Relaxed structures: monolayer SnSe2 on ZrN(100)

The learned potential PET-MAD placed the sheet on the contact. DFT then relaxed the sheet and the contact's outer planes.

The sheet on a slab of the contact (N24Se10Sn5Zr24), relaxed in r2SCAN+rVV10:
63
Lattice="0 6.6098 0 -9.5405 -3.3049 0 0 0 26.9882" pbc="T T F"
N -6.36 0 7.045
N -3.18 0 7.045
N 0 0 7.045
N -6.36 3.305 7.045
N -3.18 3.305 7.045
N 0 3.305 7.045
Zr -7.95 -1.653 7.207
Zr -4.77 -1.652 7.207
Zr -7.95 1.653 7.207
Zr -4.77 1.652 7.207
Zr -1.59 1.653 7.207
Zr -1.59 4.957 7.207
N -7.95 -1.653 9.332
N -4.77 -1.652 9.332
N -7.95 1.653 9.332
N -4.77 1.652 9.332
N -1.59 1.653 9.332
N -1.59 4.957 9.332
Zr -6.36 0 9.406
Zr -3.18 0 9.406
Zr 0 0 9.406
Zr -6.36 3.305 9.406
Zr -3.18 3.305 9.406
Zr 0 3.305 9.406
Zr -7.95 -1.653 11.64
Zr -4.77 -1.652 11.64
Zr -7.95 1.653 11.64
Zr -4.77 1.652 11.64
Zr -1.59 1.653 11.64
Zr -1.59 4.957 11.64
N -6.36 0 11.757
N -3.18 0 11.757
N 0 0 11.757
N -6.36 3.305 11.757
N -3.18 3.305 11.757
N 0 3.305 11.757
N -7.954 -1.674 13.843
N -4.768 1.637 13.847
N -1.586 1.631 13.844
N -7.952 1.668 13.844
N -4.772 4.945 13.845
N -1.589 4.975 13.845
Zr -6.37 0.012 14.021
Zr -3.189 0.011 13.999
Zr 0 0.009 13.984
Zr -6.351 3.317 14
Zr -3.172 3.317 14.024
Zr 0 3.318 14.117
Se -7.635 -0.06 16.526
Se -1.853 3.24 16.519
Se -3.771 -0.08 16.616
Se -5.715 3.228 16.61
Se -9.513 3.201 16.657
Sn -7.571 2.093 18.298
Sn -1.908 5.394 18.292
Sn -9.515 -1.229 18.445
Sn -5.736 -1.2 18.385
Sn -3.751 2.104 18.397
Se -7.603 -2.347 19.94
Se -1.881 0.95 19.942
Se -5.708 1.046 19.914
Se -9.511 1.071 19.86
Se -3.777 4.36 19.909

The sheet on a slab of the contact (N30Se10Sn5Zr30), relaxed in r2SCAN+rVV10:
75
Lattice="0 6.6098 0 -9.5405 -3.3049 0 0 0 29.2883" pbc="T T F"
N -7.95 -1.653 7.058
N -4.77 -1.653 7.058
N -7.95 1.653 7.058
N -4.77 1.652 7.058
N -1.59 1.653 7.058
N -1.59 4.957 7.058
Zr -6.36 0 7.222
Zr -3.18 0 7.222
Zr 0 0 7.222
Zr -6.36 3.305 7.222
Zr -3.18 3.305 7.222
Zr 0 3.305 7.222
Zr -7.95 -1.653 9.411
Zr -4.77 -1.652 9.411
N -6.36 0 9.381
N -3.18 0 9.381
N 0 0 9.381
Zr -7.95 1.653 9.411
Zr -4.77 1.652 9.411
Zr -1.59 1.653 9.411
N -6.36 3.305 9.381
N -3.18 3.305 9.381
N 0 3.305 9.381
Zr -1.59 4.957 9.411
N -7.95 -1.653 11.69
N -4.77 -1.652 11.69
Zr -6.36 0 11.669
Zr -3.18 0 11.669
Zr 0 0 11.669
N -7.95 1.653 11.69
N -4.77 1.652 11.69
N -1.59 1.653 11.69
Zr -6.36 3.305 11.669
Zr -3.18 3.305 11.669
Zr 0 3.305 11.669
N -1.59 4.957 11.69
Zr -7.95 -1.653 13.968
Zr -4.77 -1.652 13.968
N -6.36 0 14.009
N -3.18 0 14.009
N 0 0 14.009
Zr -7.95 1.653 13.968
Zr -4.77 1.652 13.968
Zr -1.59 1.653 13.968
N -6.36 3.305 14.009
N -3.18 3.305 14.009
N 0 3.305 14.009
Zr -1.59 4.957 13.968
N -7.952 -1.676 16.189
N -4.77 1.644 16.197
N -1.588 1.629 16.19
N -7.952 1.662 16.188
N -4.771 4.949 16.195
N -1.589 4.967 16.187
Zr -6.379 0.006 16.286
Zr -3.196 0.005 16.278
Zr 0 0.001 16.281
Zr -6.344 3.309 16.279
Zr -3.162 3.309 16.285
Zr -0.002 3.306 16.285
Se -7.576 -0.028 18.894
Se -1.944 3.283 18.89
Se -3.78 -0.06 18.981
Se -9.529 3.191 18.988
Se -5.745 3.245 18.981
Sn -7.605 2.12 20.627
Sn -1.918 5.427 20.626
Sn -9.535 -1.195 20.726
Sn -5.77 -1.182 20.664
Sn -3.755 2.125 20.662
Se -7.601 -2.318 22.247
Se -5.701 1.049 22.184
Se -1.928 0.989 22.248
Se -9.533 1.112 22.197
Se -3.823 4.357 22.183
